Relaxed structures from a DFT study of these cases:
- an O vacancy with added NH near the interface of amorphous Al2O3 on amorphous InGaZn4O7
- an O vacancy near the interface of amorphous Al2O3 on amorphous InGaZn4O7

They can include metastable forms and reference structures, such as a clean host or a free molecule. Learned potentials proposed many of the starting structures, and made any amorphous part.

A periodic cell (Al52Ga11HIn11NO154Zn44), relaxed in r2SCAN:
274
Lattice="11 0 0 0 11 0 0 0 25.5228" pbc="T T T"
Al 3.629 1.369 0.041
Zn 3.581 4.414 0.061
Zn 0.55 1.336 0.188
O 5.53 3.913 0.179
O 8.556 7.762 0.179
Al 10.685 4.594 0.364
Zn 2.254 6.975 0.367
Zn 5.084 8.649 0.387
Ga 6.651 0.515 0.521
Zn 10.51 7.913 0.45
O 7.006 9.744 0.592
In 7.553 5.823 0.673
O 3.203 8.853 0.791
Zn 8.608 2.328 1.43
O 2.982 5.616 1.445
O 5.993 7.208 1.437
O 3.953 1.889 1.699
O 10.411 1.564 1.816
O 6.876 1.372 2.128
O 7.741 3.995 2.069
O 10.842 4.485 2.149
O 0.85 7.617 2.097
In 7.722 8.453 2.13
In 5.689 3.201 2.288
Zn 4.45 6.525 2.396
Zn 1.341 5.715 2.577
O 8.673 6.6 2.559
Zn 2.346 8.903 2.611
Zn 10.659 10.895 2.76
Ga 3.029 0.966 3.023
O 9.511 9.352 2.963
O 1.638 10.688 3.006
Zn 0.306 2.784 3.158
O 4.835 4.877 3.331
Zn 10.452 7.667 3.527
O 3.764 7.918 3.615
In 8.899 4.83 3.654
O 6.923 9.578 3.667
Zn 6.288 0.625 3.849
O 2.136 2.437 3.777
O 4.37 10.986 3.796
O 5.495 2.504 4.368
O 1.918 5.482 4.444
Zn 5.229 8.957 4.444
Ga 8.621 10.006 4.615
O 10.149 3.359 4.686
In 3.377 3.849 4.684
O 10.255 0.155 4.77
Zn 5.702 5.752 4.84
O 0.879 8.386 4.85
O 9.903 6.317 5.043
Zn 2.57 7.316 5.066
Zn 1.036 10.337 5.062
O 7.529 5.025 5.289
O 7.651 0.438 5.357
O 6.3 7.385 5.596
Zn 4.249 0.544 5.67
In 0.327 4.827 5.719
O 8.864 8.641 5.841
Zn 9.4 1.579 5.889
Ga 8.07 6.855 5.969
O 2.389 0.211 6.126
O 4.646 4.631 6.088
In 6.437 3.236 6.177
O 4.999 9.775 6.19
O 1.777 3.547 6.567
In 10.704 7.982 6.604
O 3.249 7.739 6.809
Zn 6.59 10.813 6.883
O 5.366 1.475 6.99
Zn 1.493 1.626 6.983
O 8.192 2.481 7.142
Zn 5.308 8.155 7.25
O 0.479 6.156 7.397
Zn 2.835 9.621 7.364
O 10.673 1.442 7.536
O 0.834 9.351 7.595
O 8.609 6.868 7.807
Zn 4.694 5.132 7.97
Zn 2.231 6.82 8.14
O 6.256 4.051 8.219
Ga 1.994 3.837 8.432
O 6.607 9.624 8.394
Zn 9.733 2.822 8.549
Zn 10.987 10.788 8.53
Zn 4.279 1.218 8.563
O 5.563 6.804 8.621
O 2.568 2.101 8.757
Zn 7.032 2.372 8.804
O 3.044 5.197 8.879
Zn 7.281 5.58 8.926
Zn 10.219 5.676 8.906
O 3.795 10.352 8.916
In 8.045 8.468 9.245
O 0.436 3.901 9.404
O 8.829 4.404 9.394
O 9.464 10 9.563
O 5.736 1.369 9.915
O 2.612 7.664 9.854
O 8.592 1.963 10.075
Zn 5.63 10.229 10.096
O 1.052 0.001 10.159
O 10.698 7.015 10.211
Zn 4.585 7.206 10.225
O 7.628 6.875 10.529
In 2.743 9.692 10.645
Ga 8.558 0.258 10.721
In 2.1 1.737 10.822
Ga 1.315 7.15 11.049
Ga 8.49 3.617 11.171
O 4.661 8.91 11.248
Zn 10.734 9.751 11.185
O 7.277 10.073 11.2
O 3.712 3.129 11.312
O 6.668 3.935 11.35
Zn 0.445 4.413 11.319
Ga 5.457 2.477 11.392
Zn 9.265 6.953 11.604
O 3.109 0.294 11.92
O 9.675 4.944 11.889
O 4.825 6.199 11.946
O 1.214 8.752 11.944
Zn 6.713 5.879 12.001
O 9.803 0.21 12.084
O 0.796 2.687 12.181
Zn 3.543 4.79 12.204
O 1.709 5.728 12.163
O 9.472 8.599 12.604
O 8.661 2.543 12.81
O 5.532 1.405 12.894
Ga 10.319 1.736 12.887
Zn 4.75 7.937 12.98
Zn 7.794 9.573 13.029
Al 4.055 0.509 13.34
O 7.942 6.317 13.546
Zn 0.085 8.645 13.642
H 6.571 4.726 13.752
Zn 9.707 5.548 13.766
O 2.995 7.591 13.876
Zn 1.775 2.656 14.107
Al 2.015 6.135 14.093
O 6.336 8.368 14.098
O 2.786 4.481 14.152
Zn 5.001 2.786 14.304
O 0.235 6.719 14.305
O 4.245 10.006 14.324
O 0.2 1.427 14.426
O 3.367 1.687 14.407
Ga 8.138 3.135 14.515
N 6.484 4.037 14.482
O 7.3 10.608 14.637
O 9.85 3.919 14.748
O 1.263 9.731 14.753
Al 2.874 8.989 14.936
Al 7.556 7.346 14.963
Al 5.817 9.817 15.245
Al 0.394 0.091 15.514
O 9.035 7.892 15.832
O 7.999 1.929 15.922
Al 8.165 0.214 16.003
O 4.406 5.721 16.011
O 1.894 6.053 15.99
O 9.774 10.486 15.967
Al 3.087 4.43 16.084
Al 5.985 4.839 16.139
Al 0.271 6.774 16.136
O 1.493 3.337 16.175
Al 10.762 3.894 16.236
O 4.662 3.276 16.252
O 6.871 6.429 16.283
O 5.387 0.218 16.559
O 3.189 8.483 16.58
O 6.304 8.914 16.71
O 10.239 5.543 16.828
O 1.002 0.602 16.996
Al 9.754 9.017 16.958
O 7.492 4.208 17.1
O 0.38 8.289 17.054
Al 4.898 1.802 17.187
O 9.949 2.941 17.383
Al 3.521 6.495 17.4
Al 1.659 2.075 17.495
Al 8.038 2.572 17.639
Al 8.635 5.418 17.677
Al 6.441 7.484 17.817
Al 1.965 8.71 17.839
O 7.765 10.975 17.754
O 3.079 4.732 17.901
O 3.313 1.586 17.957
Al 6.091 10.251 17.977
O 6.232 2.355 18.275
O 5.039 6.562 18.442
O 7.791 6.635 18.649
O 2.435 7.227 18.618
O 9.523 9.431 18.685
O 1.155 2.962 18.936
O 2.222 10.085 18.862
O 5.995 8.841 19.104
O 8.836 1.893 19.159
Al 10.252 3.09 19.183
O 9.191 4.585 19.225
Al 8.955 0.127 19.264
O 5.091 0.161 19.32
Al 3.327 0.396 19.271
Al 2.536 4.201 19.472
Al 5.77 3.123 19.774
O 3.966 3.129 20.121
O 6.466 4.716 20.114
O 1.161 5.305 20.075
Al 5.206 5.957 20.094
Al 10.029 8.508 20.089
Al 8.182 5.65 20.234
O 0.757 8.424 20.174
O 10.699 0.258 20.293
Al 2.043 6.977 20.337
Al 1.202 10.161 20.449
O 9.378 6.998 20.52
O 3.582 5.603 20.643
Al 5.051 8.666 20.588
O 7.762 10.807 20.581
O 2.464 0.448 20.825
Al 6.11 0.358 20.852
O 10.595 3.029 20.989
O 3.32 8.355 20.99
O 5.91 2.074 21.187
O 5.864 7.181 21.21
Al 0.607 4.389 21.447
Al 10.766 1.423 21.708
O 9.539 9.206 21.669
O 5.298 10.016 21.672
Al 4.249 2.652 21.873
O 2.216 3.771 22.073
O 8.363 5.588 22.088
O 1.839 6.651 22.151
Al 9.042 7.329 22.23
Al 8.408 10.491 22.253
O 0.963 10.089 22.393
O 9.242 1.139 22.542
Al 3.299 5.356 22.526
Al 2.365 0.336 22.617
O 3.968 1.171 22.811
O 4.727 4.107 22.827
Al 2.979 8.089 22.762
O 6.851 0.324 23.034
O 1.079 1.626 22.981
O 10.799 4.835 22.978
O 7.633 7.982 23.015
Al 5.98 7.243 23.101
O 4.215 6.85 23.176
O 10.444 7.517 23.317
O 7.564 3.395 23.408
Al 8.971 4.593 23.367
Al 10.627 9.333 23.405
Al 5.083 10.585 23.403
O 3.27 9.86 23.505
Al 7.905 1.674 23.566
Al 0.826 6.374 23.676
Al 1.656 3.284 23.799
O 8.979 9.965 23.924
Al 6.051 4.238 24.009
O 2.288 5.116 24.108
O 5.754 8.883 24.111
O 6.536 5.904 24.225
O 1.938 7.887 24.236
Al 7.704 8.912 24.575
O 3.038 2.766 24.772
Al 2.126 9.587 25.025
O 5.054 0.423 25.103
O 0.404 3.178 25.124
O 9.077 4.742 25.146
O 0.304 9.562 25.121
O 8.023 1.494 25.291
O 0.347 6.159 25.444
O 2.185 0.341 25.509

A periodic cell (Al52Ga11HIn11NO154Zn44, charge -1, net moment 1 μB), relaxed in r2SCAN:
274
Lattice="11 0 0 0 11 0 0 0 25.5228" pbc="T T T"
Al 3.619 1.343 0.029
Zn 3.553 4.378 0.055
Zn 0.553 1.328 0.204
O 5.501 3.869 0.163
O 8.56 7.744 0.175
Al 10.679 4.568 0.349
Zn 2.237 6.958 0.382
Zn 5.082 8.624 0.385
Ga 6.638 0.489 0.518
Zn 10.508 7.889 0.473
O 7.004 9.72 0.584
In 7.558 5.801 0.68
O 3.197 8.838 0.784
Zn 8.604 2.302 1.432
O 2.984 5.592 1.443
O 5.993 7.194 1.43
O 3.943 1.867 1.684
O 10.412 1.546 1.814
O 6.86 1.357 2.12
O 7.74 3.973 2.064
O 10.851 4.459 2.133
O 0.86 7.594 2.107
In 7.736 8.434 2.136
In 5.686 3.192 2.286
Zn 4.453 6.509 2.401
O 8.662 6.57 2.548
Zn 1.346 5.681 2.596
Zn 2.363 8.884 2.62
Zn 10.68 10.885 2.767
Ga 3.045 0.96 3.037
O 9.537 9.332 2.97
O 1.661 10.674 3.009
Zn 0.317 2.769 3.17
O 4.864 4.874 3.341
Zn 10.501 7.676 3.575
O 3.785 7.91 3.627
In 8.918 4.812 3.657
O 6.952 9.584 3.663
O 2.15 2.423 3.798
O 4.393 10.982 3.806
Zn 6.316 0.624 3.857
O 5.486 2.498 4.392
Zn 5.241 8.983 4.432
O 1.938 5.474 4.462
Ga 8.653 10.01 4.621
O 10.178 3.353 4.705
In 3.408 3.843 4.698
O 10.29 0.159 4.776
Zn 5.746 5.765 4.842
O 0.935 8.407 4.888
O 9.93 6.331 5.052
Zn 2.607 7.297 5.098
Zn 1.085 10.367 5.066
O 7.56 5.021 5.303
O 7.677 0.443 5.357
O 6.37 7.402 5.576
Zn 4.293 0.58 5.679
In 0.356 4.826 5.76
Zn 9.446 1.59 5.893
O 8.925 8.67 5.862
Ga 8.141 6.875 5.968
O 4.664 4.669 6.103
O 2.434 0.227 6.158
In 6.468 3.253 6.184
O 5.032 9.791 6.197
O 1.859 3.572 6.635
In 10.766 8.02 6.652
O 3.309 7.704 6.846
Zn 6.636 10.823 6.901
O 5.407 1.484 7.034
Zn 1.541 1.646 7.017
O 8.221 2.471 7.146
Zn 5.389 8.165 7.212
O 0.576 6.187 7.431
Zn 2.899 9.613 7.369
O 10.729 1.444 7.579
O 0.906 9.363 7.681
O 8.683 6.909 7.817
Zn 4.708 5.15 7.969
O 6.275 4.067 8.225
Zn 2.296 6.835 8.218
O 6.693 9.629 8.416
Zn 9.756 2.854 8.525
Ga 2.016 3.845 8.491
Zn 4.287 1.222 8.585
O 5.611 6.804 8.568
Zn 0.075 10.811 8.622
Zn 7.044 2.376 8.792
O 2.609 2.134 8.886
Zn 7.324 5.626 8.896
Zn 10.266 5.711 8.92
O 3.858 10.344 8.927
O 3.135 5.143 9.116
O 8.848 4.444 9.344
In 8.19 8.525 9.275
O 0.452 3.973 9.418
O 9.553 10.08 9.675
O 5.752 1.405 9.949
O 2.672 7.689 9.909
O 8.61 2.009 10.066
Zn 5.704 10.287 10.095
O 10.693 7.066 10.236
Zn 4.784 7.41 10.153
O 1.144 0.03 10.274
O 7.652 6.934 10.542
In 2.825 9.734 10.688
Ga 8.624 0.339 10.806
In 2.159 1.76 10.964
Ga 8.5 3.646 11.111
Ga 1.301 7.238 11.065
Zn 3.503 5.042 11.217
O 7.312 10.165 11.234
O 6.68 3.965 11.287
O 4.743 8.972 11.284
Ga 5.512 2.505 11.412
Zn 0.466 4.422 11.359
Zn 10.803 9.951 11.392
O 3.789 3.18 11.539
Zn 9.284 6.956 11.662
O 3.451 0.383 11.846
O 9.671 4.937 11.84
O 4.874 6.252 11.788
Zn 6.732 5.862 11.982
O 1.271 8.816 12.001
O 1.791 5.745 12.078
O 9.803 0.401 12.208
O 0.769 2.697 12.189
O 9.493 8.639 12.621
O 8.507 2.626 12.849
O 5.784 1.485 13.021
Zn 4.75 7.876 12.954
Zn 7.796 9.538 13.011
Ga 10.233 1.984 13.133
Al 4.208 0.577 13.397
O 7.98 6.223 13.558
Zn 0.096 8.572 13.676
H 6.705 4.713 13.792
Zn 9.626 5.249 13.791
O 3.037 7.538 13.881
Zn 4.382 3.43 13.955
Ga 7.145 2.418 14.098
Al 2.037 6.072 14.053
O 6.346 8.303 14.085
Zn 1.665 2.656 14.158
O 0.244 6.662 14.222
O 3.366 1.768 14.285
N 6.193 4.037 14.347
O 2.724 4.432 14.256
O 4.254 10.007 14.317
O 0.286 1.242 14.4
O 10.504 3.717 14.405
O 7.26 10.58 14.599
O 1.274 9.63 14.82
Al 7.559 7.269 14.949
Al 2.897 8.937 14.934
Al 5.807 9.749 15.238
Al 0.394 10.993 15.549
O 7.851 1.857 15.76
O 9.024 7.829 15.819
O 9.747 10.412 15.947
Al 8.155 0.156 15.969
O 4.351 5.71 16.038
O 1.837 6.016 16.006
Al 0.2 6.7 16.048
Al 10.772 3.771 16.112
Al 5.887 4.749 16.09
O 4.582 3.273 16.231
Al 2.999 4.412 16.165
O 1.506 3.247 16.265
O 6.853 6.346 16.253
O 5.349 0.157 16.538
O 10.105 5.419 16.589
O 3.194 8.444 16.588
O 6.322 8.871 16.694
O 7.395 4.132 17.035
Al 9.729 8.95 16.954
O 0.926 0.525 17.057
Al 4.839 1.774 17.093
O 0.334 8.188 17.051
O 9.874 2.861 17.253
Al 3.499 6.482 17.421
Al 1.624 1.992 17.538
Al 7.975 2.51 17.513
Al 8.539 5.367 17.54
O 7.75 10.961 17.713
Al 6.42 7.44 17.798
Al 1.924 8.66 17.813
O 3.291 1.512 17.941
O 3.05 4.729 17.954
Al 6.078 10.224 17.964
O 6.18 2.278 18.208
O 5.018 6.553 18.455
O 7.783 6.595 18.587
O 2.413 7.209 18.627
O 9.497 9.408 18.666
O 2.2 10.028 18.847
O 1.101 2.92 18.944
O 8.793 1.876 19.083
Al 10.198 3.063 19.102
O 9.182 4.57 19.101
O 6.008 8.807 19.085
Al 8.942 0.115 19.233
O 5.08 0.097 19.323
Al 3.323 0.325 19.254
Al 2.507 4.173 19.507
Al 5.75 3.07 19.704
O 3.95 3.085 20.107
O 6.453 4.666 20.053
O 1.125 5.294 20.07
Al 5.191 5.907 20.087
Al 10.004 8.484 20.068
Al 8.187 5.608 20.157
O 0.728 8.397 20.172
O 10.675 0.24 20.269
Al 2.017 6.957 20.335
Al 1.177 10.132 20.434
O 9.352 6.969 20.479
O 3.565 5.56 20.64
Al 5.05 8.621 20.567
O 7.76 10.79 20.555
Al 6.105 0.316 20.846
O 2.451 0.402 20.801
O 10.517 3.023 20.946
O 3.318 8.321 20.98
O 5.918 2.042 21.138
O 5.858 7.134 21.196
Al 0.548 4.364 21.422
O 9.513 9.173 21.645
Al 10.738 1.423 21.671
O 5.309 9.961 21.664
Al 4.284 2.607 21.843
O 2.166 3.763 22.036
O 8.355 5.537 22.031
O 1.831 6.634 22.144
Al 9.026 7.285 22.197
Al 8.404 10.472 22.231
O 0.946 10.059 22.377
O 9.231 1.117 22.528
Al 3.277 5.319 22.51
Al 2.35 0.308 22.593
O 3.969 1.131 22.772
O 4.713 4.066 22.808
Al 2.977 8.054 22.754
O 1.066 1.609 22.929
O 6.839 0.303 23.005
O 10.772 4.812 22.964
O 7.63 7.927 23.013
Al 5.974 7.201 23.091
O 4.21 6.809 23.164
Al 8.942 4.572 23.348
O 10.434 7.483 23.281
O 7.543 3.363 23.398
Al 10.614 9.296 23.392
Al 5.075 10.546 23.389
O 3.26 9.829 23.487
Al 7.896 1.645 23.56
Al 0.816 6.348 23.666
Al 1.64 3.256 23.766
O 8.965 9.936 23.901
Al 6.03 4.203 24.006
O 2.271 5.079 24.089
O 5.75 8.851 24.101
O 6.535 5.863 24.213
O 1.94 7.853 24.233
Al 7.7 8.877 24.565
O 3.023 2.73 24.74
Al 2.116 9.557 25.012
O 5.045 0.397 25.084
O 0.393 3.153 25.098
O 9.069 4.72 25.128
O 0.294 9.519 25.103
O 8.013 1.464 25.284
O 0.338 6.138 25.433
O 2.172 0.316 25.477

A periodic cell (Al52Ga11HIn11NO154Zn44, charge -1, net moment 1 μB), relaxed in r2SCAN:
274
Lattice="11 0 0 0 11 0 0 0 25.5228" pbc="T T T"
Al 3.617 1.352 0.035
Zn 3.551 4.387 0.059
Zn 0.546 1.325 0.216
O 5.498 3.873 0.168
O 8.556 7.748 0.178
Al 10.672 4.568 0.353
Zn 2.223 6.981 0.415
Zn 5.078 8.632 0.402
Ga 6.637 0.494 0.523
Zn 10.503 7.892 0.464
O 7.002 9.725 0.593
In 7.554 5.803 0.685
O 3.198 8.852 0.8
Zn 8.608 2.296 1.439
O 2.982 5.594 1.443
O 5.997 7.195 1.435
O 3.942 1.863 1.692
O 10.409 1.535 1.824
O 6.866 1.359 2.124
O 7.733 3.971 2.058
O 10.841 4.454 2.138
O 0.872 7.587 2.08
In 7.739 8.438 2.139
In 5.679 3.181 2.288
Zn 4.457 6.5 2.397
O 8.674 6.572 2.548
Zn 1.345 5.67 2.592
Zn 2.356 8.887 2.653
Zn 10.711 10.88 2.804
Ga 3.044 0.942 3.046
O 9.539 9.336 2.971
O 1.666 10.672 3.013
Zn 0.32 2.756 3.17
O 4.857 4.858 3.335
Zn 10.492 7.661 3.525
In 8.924 4.795 3.638
O 3.793 7.897 3.621
O 6.959 9.579 3.67
Zn 6.33 0.605 3.847
O 2.15 2.418 3.791
O 4.412 10.957 3.78
O 5.468 2.478 4.399
Zn 5.244 8.971 4.431
O 1.933 5.457 4.451
Ga 8.66 10.005 4.628
O 10.173 3.339 4.701
In 3.403 3.83 4.696
O 10.291 0.152 4.795
Zn 5.734 5.749 4.837
O 0.945 8.376 4.817
O 9.935 6.32 5.024
Zn 2.611 7.271 5.077
Zn 1.041 10.325 5.207
O 7.557 5.002 5.277
O 7.682 0.443 5.356
O 6.368 7.391 5.547
Zn 4.338 0.593 5.643
In 0.35 4.812 5.752
Zn 9.442 1.598 5.895
Ga 8.138 6.852 5.913
O 8.92 8.655 5.866
O 2.486 0.269 6.123
O 4.657 4.658 6.099
In 6.465 3.238 6.182
O 5.038 9.778 6.201
O 1.859 3.577 6.618
In 10.788 7.965 6.577
O 3.29 7.716 6.819
Zn 6.646 10.807 6.902
O 5.424 1.464 7.035
Zn 1.538 1.65 6.973
O 8.217 2.472 7.157
Zn 5.382 8.145 7.207
Zn 2.923 9.625 7.32
O 0.589 6.182 7.42
O 0.843 9.52 7.409
O 10.731 1.493 7.569
O 8.718 6.827 7.739
Zn 4.691 5.116 7.976
O 6.258 4.032 8.216
Zn 2.352 6.825 8.216
O 6.778 9.603 8.401
Zn 4.245 1.178 8.542
Zn 9.716 2.868 8.537
Ga 1.98 3.828 8.476
O 5.604 6.76 8.51
Zn 0.075 10.842 8.573
Zn 7.011 2.346 8.801
Zn 7.309 5.607 8.847
O 2.578 2.116 8.85
Zn 10.241 5.715 8.889
O 3.881 10.289 8.9
O 3.099 5.13 9.088
In 8.374 8.496 9.104
O 0.408 4.005 9.392
O 8.805 4.462 9.393
O 9.569 10.121 9.676
O 5.707 1.328 9.902
O 2.394 7.714 9.879
Zn 5.735 10.225 10.04
O 8.597 2.016 10.08
O 10.451 7.142 10.207
O 1.208 10.982 10.196
Zn 5.523 7.331 10.337
O 7.524 7.086 10.403
In 2.878 9.616 10.654
Ga 8.588 0.341 10.808
In 2.157 1.719 10.939
Ga 1.079 7.258 11.045
Ga 8.417 3.667 11.133
Zn 3.365 5.091 11.118
O 6.573 3.814 11.24
Zn 0.363 4.402 11.338
O 4.793 8.873 11.252
Zn 10.875 10.037 11.324
O 7.231 10.285 11.314
Ga 5.389 2.372 11.371
O 3.712 3.179 11.434
Zn 9.003 6.929 11.64
O 3.46 0.319 11.816
O 4.809 6.19 11.805
O 9.572 4.987 11.878
O 1.159 8.811 12.03
O 0.7 2.658 12.111
O 1.659 5.763 12.059
O 9.78 0.324 12.216
Zn 5.96 5.025 12.655
O 8.505 2.609 12.846
O 9.294 8.445 12.807
Zn 4.751 7.851 12.959
Zn 7.723 9.546 13.017
O 5.695 1.523 13.069
Ga 10.213 1.927 13.091
Al 4.144 0.552 13.399
Zn 10.986 8.611 13.67
Zn 9.868 5.357 13.783
O 3.036 7.54 13.877
Al 2.037 6.085 14.049
O 8.081 6.096 13.966
Ga 7.132 2.49 14.094
Zn 1.591 2.736 14.129
Zn 4.386 3.293 14.145
O 6.322 8.274 14.134
H 7.516 5.296 14.16
O 3.241 1.724 14.258
N 6.22 4.137 14.304
O 2.741 4.449 14.258
O 0.274 6.715 14.283
O 4.231 10.004 14.331
O 0.259 1.251 14.385
O 10.608 3.745 14.403
O 7.229 10.571 14.632
O 1.24 9.626 14.807
Al 2.866 8.937 14.931
Al 7.554 7.392 15.12
Al 5.772 9.759 15.271
Al 0.4 0.011 15.537
O 7.825 1.88 15.752
Al 8.145 0.177 15.971
O 1.853 6.028 16.039
O 9.03 7.871 15.96
O 9.749 10.453 15.965
Al 10.782 3.797 16.128
Al 5.899 4.787 16.078
O 4.354 5.71 16.063
Al 0.225 6.732 16.113
O 4.567 3.258 16.226
Al 2.977 4.437 16.185
O 1.512 3.265 16.29
O 6.832 6.384 16.348
O 5.329 0.159 16.569
O 10.12 5.443 16.618
O 3.199 8.469 16.587
O 6.343 8.88 16.716
O 0.956 0.527 17.044
O 7.41 4.156 17.004
Al 9.772 9.02 17.012
Al 4.841 1.78 17.132
O 0.363 8.232 17.091
O 9.875 2.868 17.248
Al 1.628 1.999 17.549
Al 7.982 2.536 17.509
Al 8.526 5.411 17.549
Al 3.505 6.484 17.451
O 7.753 10.988 17.724
Al 1.957 8.694 17.833
Al 6.413 7.465 17.861
O 3.293 1.535 17.972
O 3.064 4.733 17.979
Al 6.089 10.249 17.989
O 6.185 2.317 18.214
O 5.007 6.579 18.497
O 7.776 6.613 18.642
O 2.42 7.231 18.641
O 9.509 9.448 18.711
O 2.221 10.055 18.875
O 1.096 2.927 18.955
O 8.792 1.902 19.09
Al 10.198 3.084 19.108
O 9.174 4.585 19.098
O 6.002 8.835 19.109
O 5.097 0.136 19.346
Al 8.946 0.146 19.258
Al 3.337 0.355 19.29
Al 2.51 4.18 19.532
Al 5.755 3.081 19.727
O 3.953 3.087 20.126
O 6.454 4.675 20.074
O 1.125 5.309 20.075
Al 5.191 5.912 20.117
Al 10.015 8.498 20.096
Al 8.196 5.62 20.176
O 0.739 8.421 20.19
O 10.683 0.269 20.288
Al 2.016 6.973 20.349
O 9.381 6.974 20.502
Al 1.184 10.155 20.456
Al 5.043 8.629 20.589
O 7.764 10.807 20.572
O 3.563 5.565 20.658
O 2.456 0.423 20.829
Al 6.113 0.332 20.885
O 10.508 3.048 20.955
O 3.316 8.327 20.998
O 5.926 2.059 21.162
O 5.856 7.146 21.215
Al 0.544 4.387 21.431
Al 10.738 1.45 21.684
O 9.518 9.187 21.665
O 5.302 9.972 21.678
Al 4.287 2.614 21.863
O 2.158 3.775 22.039
O 8.351 5.55 22.043
O 1.826 6.643 22.157
Al 9.03 7.294 22.216
Al 8.41 10.485 22.247
O 0.948 10.073 22.396
O 9.231 1.133 22.54
Al 3.271 5.327 22.524
Al 2.347 0.321 22.621
O 3.972 1.139 22.792
O 4.708 4.077 22.82
Al 2.974 8.06 22.772
O 1.063 1.625 22.939
O 6.837 0.314 23.004
O 10.765 4.826 22.974
O 7.629 7.94 23.021
Al 5.972 7.211 23.106
O 4.207 6.815 23.178
O 10.434 7.497 23.301
O 7.538 3.374 23.402
Al 8.938 4.58 23.356
Al 10.615 9.31 23.408
Al 5.069 10.548 23.405
O 3.261 9.832 23.5
Al 7.891 1.658 23.566
Al 0.816 6.355 23.682
Al 1.635 3.265 23.776
O 8.962 9.949 23.916
Al 6.027 4.212 24.015
O 2.264 5.083 24.095
O 5.749 8.857 24.113
O 6.535 5.871 24.22
O 1.938 7.857 24.25
Al 7.698 8.886 24.575
O 3.022 2.739 24.746
Al 2.116 9.564 25.028
O 5.044 0.402 25.093
O 0.388 3.154 25.106
O 9.063 4.722 25.134
O 0.293 9.53 25.116
O 8.006 1.472 25.287
O 0.33 6.136 25.439
O 2.17 0.328 25.461
